Relaxed structures from a DFT study of a Si dangling bond (backed by three C) near the interface of SiO2 on the polar faces of 4H-SiC (model 3)

They can include metastable forms and reference structures, such as a clean host or a free molecule. Learned potentials proposed many of the starting structures, and made any amorphous part.

A periodic cell (C182H15O124Si238, charge -1), relaxed in HSE06:
559
Lattice="10.6704 11.089 0 -11.524 11.089 0 -0.2774 0.1456 26.3739" pbc="T T T"
C 4.113 4.495 0.613
C 3.27 7.484 0.593
C 3.688 15.585 0.612
C 2.842 18.575 0.593
C -0.972 3.014 0.74
C -5.593 9.647 0.688
C 5.504 9.646 0.688
C -3.495 11.879 0.681
C 7.601 11.878 0.682
C -6.5 12.616 0.71
C 4.598 12.616 0.709
C -1.399 14.103 0.739
C -4.396 14.855 0.685
C 6.702 14.855 0.685
C 0.033 0.055 0.757
C 1.952 2.183 0.757
C 1.148 5.221 0.754
C -1.806 5.969 0.8
C -4.79 6.711 0.769
C 6.307 6.71 0.77
C 0.329 8.173 0.8
C -2.589 8.98 0.822
C 8.508 8.981 0.822
C -8.69 10.413 0.839
C 2.407 10.413 0.838
C -0.393 11.144 0.756
C 1.525 13.273 0.756
C 0.722 16.311 0.754
C -2.233 17.058 0.8
C -0.098 19.262 0.8
Si -7.816 13.84 1.248
Si 3.282 13.841 1.246
Si 0.722 3.498 1.349
Si -2.254 4.244 1.33
Si 2.86 5.741 1.274
Si -6.091 7.942 1.309
Si 5.006 7.941 1.31
Si -6.915 10.886 1.292
Si 4.182 10.886 1.291
Si -1.757 12.355 1.286
Si 9.34 12.354 1.287
Si -4.792 13.118 1.319
Si 6.305 13.117 1.319
Si 0.295 14.588 1.348
Si -2.681 15.334 1.331
Si -5.683 16.072 1.312
Si 5.415 16.072 1.312
Si 2.433 16.831 1.273
Si -0.11 6.457 1.377
Si -3.073 7.206 1.357
Si 2.025 8.66 1.38
Si -0.872 9.447 1.416
Si -3.926 10.184 1.375
Si 7.171 10.183 1.377
Si -0.537 17.546 1.378
Si -3.5 18.295 1.357
Si 1.598 19.749 1.381
Si -1.299 20.535 1.417
Si -9.903 11.634 1.631
Si 1.194 11.634 1.629
C 0.743 3.499 3.237
C -2.247 4.237 3.221
C 2.881 5.731 3.182
C -3.085 7.217 3.237
C -6.093 7.942 3.202
C 5.005 7.942 3.203
C -3.935 10.163 3.244
C 7.162 10.162 3.245
C -6.933 10.888 3.203
C 4.165 10.888 3.202
C -1.798 12.365 3.205
C 9.299 12.365 3.206
C -4.8 13.111 3.204
C 6.297 13.111 3.204
C -7.806 13.85 3.17
C 3.291 13.851 3.17
C 0.316 14.588 3.236
C -2.674 15.326 3.221
C -5.67 16.069 3.199
C 5.427 16.069 3.198
C 2.454 16.821 3.182
C -3.512 18.306 3.237
C -0.102 6.46 3.257
C 2.036 8.666 3.264
C -0.924 9.426 3.289
C -0.528 17.549 3.257
C 1.609 19.755 3.265
C -1.35 20.515 3.29
C -9.913 11.632 3.418
C 1.184 11.632 3.417
Si 2.455 4.002 3.833
Si -3.526 5.475 3.842
Si 4.579 6.216 3.836
Si -3.089 13.599 3.842
Si 8.009 13.598 3.842
Si -6.092 14.345 3.824
Si 5.006 14.345 3.824
Si 2.028 15.092 3.833
Si -3.952 16.565 3.843
Si 4.152 17.305 3.836
Si 0.307 1.793 3.913
Si -0.536 4.737 3.866
Si 1.607 6.945 3.875
Si -1.375 7.697 3.885
Si -4.379 8.433 3.853
Si 6.719 8.432 3.854
Si -7.359 9.169 3.867
Si 3.739 9.169 3.865
Si 0.765 9.886 3.95
Si -2.222 10.653 3.878
Si 8.876 10.652 3.879
Si -5.227 11.387 3.852
Si 5.871 11.387 3.852
Si -8.183 12.137 3.891
Si 2.914 12.138 3.89
Si -0.12 12.883 3.912
Si -0.963 15.826 3.867
Si 1.18 18.034 3.876
Si -1.802 18.786 3.886
Si 0.337 20.975 3.952
C 2.46 4.001 5.732
C -3.522 5.476 5.734
C 4.584 6.217 5.728
C -4.379 8.428 5.743
C 6.719 8.428 5.743
C -5.226 11.383 5.741
C 5.872 11.382 5.741
C -3.089 13.601 5.736
C 8.008 13.601 5.735
C -6.084 14.345 5.719
C 5.013 14.345 5.719
C 2.033 15.09 5.732
C -3.949 16.565 5.734
C 4.158 17.306 5.728
C 0.318 1.788 5.787
C -0.527 4.74 5.755
C 1.609 6.951 5.763
C -1.38 7.696 5.771
C -7.361 9.173 5.758
C 3.737 9.174 5.756
C 0.759 9.901 5.819
C -2.231 10.648 5.765
C 8.867 10.647 5.766
C -8.196 12.134 5.772
C 2.901 12.134 5.772
C -0.109 12.877 5.787
C -0.954 15.829 5.755
C 1.182 18.04 5.764
C -1.806 18.785 5.771
C 0.332 20.989 5.821
Si 5.437 16.073 6.349
Si 0.756 3.514 6.387
Si -2.235 4.243 6.357
Si 2.886 5.721 6.377
Si -0.097 6.465 6.39
Si -3.092 7.2 6.368
Si -6.086 7.936 6.373
Si 5.013 7.936 6.373
Si 2.04 8.669 6.412
Si -0.956 9.415 6.414
Si -3.943 10.148 6.372
Si 7.156 10.147 6.375
Si -6.928 10.893 6.386
Si 4.171 10.893 6.385
Si -9.915 11.641 6.408
Si 1.182 11.642 6.406
Si -1.813 12.374 6.386
Si 9.284 12.372 6.386
Si -4.802 13.111 6.351
Si 6.295 13.11 6.351
Si -7.784 13.863 6.371
Si 3.313 13.863 6.37
Si 0.329 14.604 6.387
Si -2.662 15.334 6.36
Si -5.66 16.073 6.351
Si 2.459 16.811 6.377
Si -0.524 17.555 6.394
Si -3.517 18.289 6.373
Si 1.611 19.758 6.416
Si -1.383 20.503 6.42
C -2.226 4.248 8.234
C -3.084 7.203 8.248
C -4.804 13.107 8.229
C 6.294 13.106 8.228
C -7.791 13.861 8.247
C 3.307 13.861 8.246
C -2.652 15.338 8.236
C -5.662 16.073 8.23
C 5.435 16.074 8.231
C -3.51 18.292 8.249
C 0.762 3.513 8.271
C 2.883 5.724 8.262
C -0.09 6.475 8.275
C -6.089 7.933 8.257
C 5.009 7.933 8.255
C 2.035 8.674 8.296
C -0.953 9.419 8.3
C -3.941 10.139 8.256
C 7.158 10.138 8.257
C -6.935 10.891 8.263
C 4.163 10.89 8.262
C -9.918 11.642 8.295
C 1.178 11.642 8.295
C -1.808 12.369 8.256
C 9.289 12.368 8.255
C 0.335 14.602 8.269
C 2.456 16.813 8.261
C -0.517 17.565 8.277
C 1.607 19.763 8.299
C -1.379 20.507 8.303
Si -3.941 3.752 8.831
Si -4.367 14.843 8.833
Si 2.041 2.281 8.919
Si -0.95 3.001 8.873
Si 4.153 4.488 8.886
Si 1.181 5.238 8.911
Si -1.798 5.979 8.877
Si -4.79 6.712 8.865
Si 6.309 6.712 8.868
Si 3.308 7.438 8.922
Si 0.33 8.196 8.944
Si -2.654 8.915 8.919
Si -5.653 9.656 8.884
Si 5.447 9.655 8.885
Si -8.641 10.4 8.919
Si 2.458 10.401 8.915
Si -0.535 11.147 8.93
Si 10.563 11.145 8.935
Si -3.516 11.871 8.861
Si 7.583 11.868 8.861
Si -6.521 12.625 8.871
Si 4.577 12.624 8.869
Si 1.614 13.372 8.917
Si -1.377 14.093 8.874
Si 3.724 15.578 8.885
Si 0.753 16.328 8.915
Si -2.223 17.071 8.888
Si 2.877 18.527 8.924
Si -3.078 20.001 8.932
Si -0.1 19.284 8.958
C -0.949 2.993 10.746
C -3.935 3.754 10.69
C -4.78 6.715 10.738
C -3.521 11.858 10.728
C 7.577 11.856 10.728
C -6.531 12.624 10.749
C 4.567 12.623 10.747
C -1.375 14.081 10.746
C -4.362 14.844 10.691
C -5.206 17.804 10.733
C -0.114 0.064 10.831
C 4.143 4.489 10.773
C 1.176 5.243 10.805
C -1.779 5.984 10.757
C 3.298 7.434 10.826
C -2.642 8.905 10.828
C -5.655 9.649 10.765
C 5.444 9.649 10.764
C -8.643 10.406 10.808
C 2.455 10.406 10.805
C -0.541 11.155 10.836
C -9.478 13.378 10.822
C 1.62 13.377 10.819
C 3.719 15.578 10.772
C 0.749 16.331 10.8
C -2.203 17.074 10.764
C 2.87 18.522 10.828
C -3.067 19.991 10.835
C 0.336 8.211 10.86
C -0.091 19.3 10.868
Si -2.216 4.246 11.299
Si -5.225 4.985 11.295
Si -4.803 13.113 11.275
Si 6.297 13.107 11.271
Si -2.642 15.343 11.304
Si -5.649 16.08 11.296
Si 0.738 3.516 11.404
Si -3.075 7.158 11.428
Si -6.078 7.917 11.385
Si 5.029 7.915 11.385
Si -3.944 10.139 11.38
Si 7.16 10.132 11.387
Si -6.929 10.892 11.387
Si 4.174 10.89 11.384
Si -9.924 11.647 11.435
Si 1.18 11.651 11.432
Si -1.858 12.386 11.423
Si 9.243 12.377 11.422
Si 0.313 14.611 11.403
Si 2.873 5.703 11.469
Si -0.087 6.48 11.456
Si -9.055 8.697 11.495
Si 2.051 8.698 11.487
Si -0.948 9.44 11.509
Si -7.763 13.87 11.464
Si 3.335 13.868 11.461
Si 2.439 16.79 11.47
Si -0.518 17.574 11.492
Si -3.491 18.247 11.464
Si -1.378 20.518 11.55
C -2.188 4.262 13.118
C -5.24 4.991 13.107
C -4.807 13.09 13.081
C 6.29 13.088 13.077
C -2.614 15.351 13.119
C -5.672 16.079 13.106
C 0.709 3.526 13.281
C -3.07 7.11 13.35
C -6.07 7.883 13.256
C 5.027 7.886 13.255
C -3.957 10.113 13.252
C 7.144 10.11 13.256
C -6.906 10.887 13.268
C 4.192 10.887 13.264
C -9.914 11.688 13.315
C 1.181 11.683 13.312
C -1.914 12.398 13.346
C 9.182 12.4 13.344
C 0.285 14.608 13.277
C 2.864 5.683 13.425
C -0.062 6.495 13.373
C -9.018 8.728 13.425
C 2.081 8.729 13.419
C -7.726 13.877 13.438
C 3.372 13.875 13.437
C 2.441 16.768 13.421
C -0.481 17.576 13.376
C -3.499 18.191 13.357
C -0.942 9.467 13.467
C -1.365 20.569 13.465
Si 0.238 1.8 13.828
Si -2.812 2.658 13.838
Si 4.637 6.145 13.848
Si 6.757 8.34 13.831
Si -4.358 8.354 13.827
Si -5.2 11.429 13.761
Si 5.904 11.421 13.759
Si -0.186 12.895 13.83
Si -3.242 13.761 13.845
Si 4.201 17.228 13.85
Si -0.583 4.767 13.875
Si -3.561 5.267 13.862
Si -8.165 12.12 13.907
Si 2.937 12.118 13.904
Si -5.871 14.4 13.873
Si 5.225 14.392 13.868
Si -1.003 15.87 13.872
Si -3.983 16.38 13.855
Si 2.391 3.92 14.024
Si 1.651 7.003 14.023
Si -1.384 7.69 13.999
Si -7.248 9.163 13.953
Si 3.86 9.165 13.95
Si -2.319 10.669 13.984
Si 8.793 10.656 13.986
Si 1.961 15.01 14.022
Si 1.207 18.084 14.025
Si -10.311 9.997 14.059
Si 0.809 10.002 14.056
Si -1.804 18.772 14.28
C -3.933 3.733 15.081
C -4.362 14.834 15.081
O 0.09 1.884 15.441
O -5.068 11.647 15.377
O 6.014 11.655 15.373
O -0.327 12.959 15.443
O -0.888 4.845 15.508
O 4.845 5.938 15.461
H -1.403 7.66 15.481
O -4.383 8.249 15.452
O 6.688 8.261 15.455
O -8.095 11.947 15.531
O 2.995 11.937 15.527
O -1.302 15.861 15.505
O 4.425 17.02 15.462
O -6.857 9.147 15.582
O 4.215 9.15 15.584
O -2.636 10.677 15.619
O 8.452 10.707 15.619
O 2.051 3.648 15.658
O 1.764 7.204 15.663
O -10.075 10.263 15.703
O 1.014 10.254 15.702
O 1.631 14.728 15.655
O 1.401 18.282 15.659
H -3.929 3.725 16.166
H -4.354 14.834 16.166
Si -3.983 11.097 16.436
Si 7.104 11.106 16.431
Si 1.018 2.66 16.5
Si -5.539 8.738 16.471
Si 5.543 8.752 16.472
Si 0.59 13.752 16.503
Si -9.125 11.271 16.577
Si 1.969 11.27 16.579
Si -0.58 4.894 17.09
Si 4.706 6.054 17.053
Si -1.002 15.983 17.08
Si 4.282 17.131 17.056
Si 1.862 6.768 17.216
Si 1.444 17.854 17.211
O -4.788 9.941 17.26
O 6.287 9.96 17.26
O 1.282 12.55 17.321
O -9.815 12.553 17.32
O 0.014 3.446 17.498
O 0.583 5.893 17.497
O 3.172 5.883 17.477
O -5.872 7.524 17.485
O 5.2 7.54 17.488
O -3.609 12.273 17.459
O 7.466 12.291 17.454
O -0.401 14.535 17.509
O 0.167 16.975 17.48
O 2.756 16.969 17.498
O 2.713 10.546 17.806
O -8.375 10.554 17.806
O 5.083 15.942 17.784
O -6.025 15.957 17.79
O -1.766 5.493 18.026
O -2.184 16.569 18.029
O 1.829 7.858 18.412
O 1.41 18.944 18.41
Si -3.919 12.75 18.945
Si 7.173 12.748 18.948
O -4.492 14.257 18.982
O 6.613 14.262 19.01
Si -5.793 15.192 19.188
Si 5.304 15.191 19.191
Si -1.464 6.276 19.441
O -0.579 7.651 19.431
Si -8.511 10.54 19.414
Si 2.583 10.539 19.416
Si -1.888 17.364 19.431
O -0.999 18.736 19.431
O -7.05 14.272 19.629
O 4.049 14.267 19.629
Si 0.92 8.223 19.713
O -4.99 11.771 19.68
O 6.1 11.77 19.681
Si 0.498 19.31 19.706
O -9.928 9.832 19.83
O 1.163 9.833 19.834
O -2.528 12.687 19.774
O 8.567 12.674 19.771
O -7.258 9.627 19.914
O 3.832 9.622 19.914
O -2.913 6.693 20
O -3.338 17.788 19.989
O -8.454 12.033 20.061
O 2.643 12.032 20.061
O -5.103 5.225 20.321
O -5.514 16.304 20.324
O -0.683 5.185 20.367
O -1.117 16.278 20.375
O -5.209 7.876 20.509
O 5.88 7.867 20.504
Si -4.317 6.558 20.773
Si -7.672 13.275 20.754
Si 3.425 13.273 20.756
Si -4.736 17.647 20.767
Si -6.314 8.942 21.029
Si 4.781 8.936 21.027
O 1.373 7.632 21.165
O 0.954 18.722 21.162
Si -5.241 11.695 21.288
Si 5.854 11.691 21.289
Si -2.466 12.766 21.379
Si 8.629 12.763 21.375
O -5.508 10.166 21.741
O 5.587 10.16 21.738
O -6.492 12.637 21.663
O 4.602 12.631 21.667
O -1.662 3.168 21.805
Si -0.738 4.484 21.817
O -8.592 14.145 21.752
O 2.506 14.146 21.752
O -2.078 14.254 21.818
Si -1.162 15.576 21.822
O -7.27 8.136 22.042
O 3.823 8.133 22.04
O -1.408 11.726 22.006
O 9.691 11.733 22.01
O -3.918 12.33 21.972
O 7.178 12.324 21.971
O 2.794 5.704 22.096
O 2.377 16.795 22.097
Si 2.479 7.282 22.295
O -4.397 17.474 22.346
Si 2.055 18.374 22.293
O 0.701 4.141 22.434
O -3.98 6.375 22.351
O 0.28 15.237 22.435
Si 2.301 4.256 22.621
Si 1.879 15.349 22.621
O -1.461 5.525 22.797
O -1.885 16.607 22.812
O -2.332 9.623 23.279
O 8.758 9.632 23.28
Si -2.85 5.984 23.426
Si -3.276 17.08 23.427
Si -1.596 11.055 23.455
Si 9.5 11.061 23.457
O 2.033 7.6 23.858
O 1.607 18.693 23.856
O -11.226 11.046 24.128
O -0.128 11.047 24.126
O 2.703 4.191 24.205
O 2.282 15.281 24.204
O -2.439 7.266 24.3
O -2.857 18.362 24.298
Si -3.028 8.733 24.436
Si -3.455 19.825 24.436
O -3.355 4.914 24.496
O -4.633 8.635 24.539
O 6.464 8.627 24.542
O -2.507 11.904 24.472
O 8.591 11.914 24.474
O -3.799 16.02 24.5
O -6.262 15.193 24.628
O 4.842 15.207 24.626
O -7.125 9.106 24.698
O 3.973 9.101 24.698
O -5.148 11.113 24.688
O 5.955 11.105 24.686
O -4.367 13.526 24.677
O 6.714 13.519 24.679
O 4.078 6.395 24.771
O 3.651 17.489 24.772
Si 3.908 4.813 25.118
Si -7.923 7.729 25.056
Si 3.176 7.725 25.057
Si 3.484 15.907 25.118
Si -5.708 9.679 25.209
Si 5.391 9.673 25.21
Si -3.936 12.084 25.204
Si 7.16 12.081 25.205
Si -4.777 14.966 25.208
Si 6.322 14.964 25.208
Si -10.705 11.488 25.58
Si 0.392 11.489 25.579
O 1.361 1.969 25.731
O 0.935 13.058 25.73
O -2.541 9.407 25.812
O 8.553 9.412 25.813
O -9.358 10.557 25.806
O 1.74 10.557 25.805
H -1.215 3.182 26.017
H 0.816 5.359 26.031
H -5.049 6.858 26.049
H 6.049 6.857 26.05
H -6.77 12.744 25.987
H 4.327 12.744 25.986
H -1.641 14.271 26.016
H 0.39 16.448 26.031
H -2.053 6.133 26.085
H 0.049 8.33 26.077
H -2.479 17.223 26.085
H -0.377 19.419 26.078
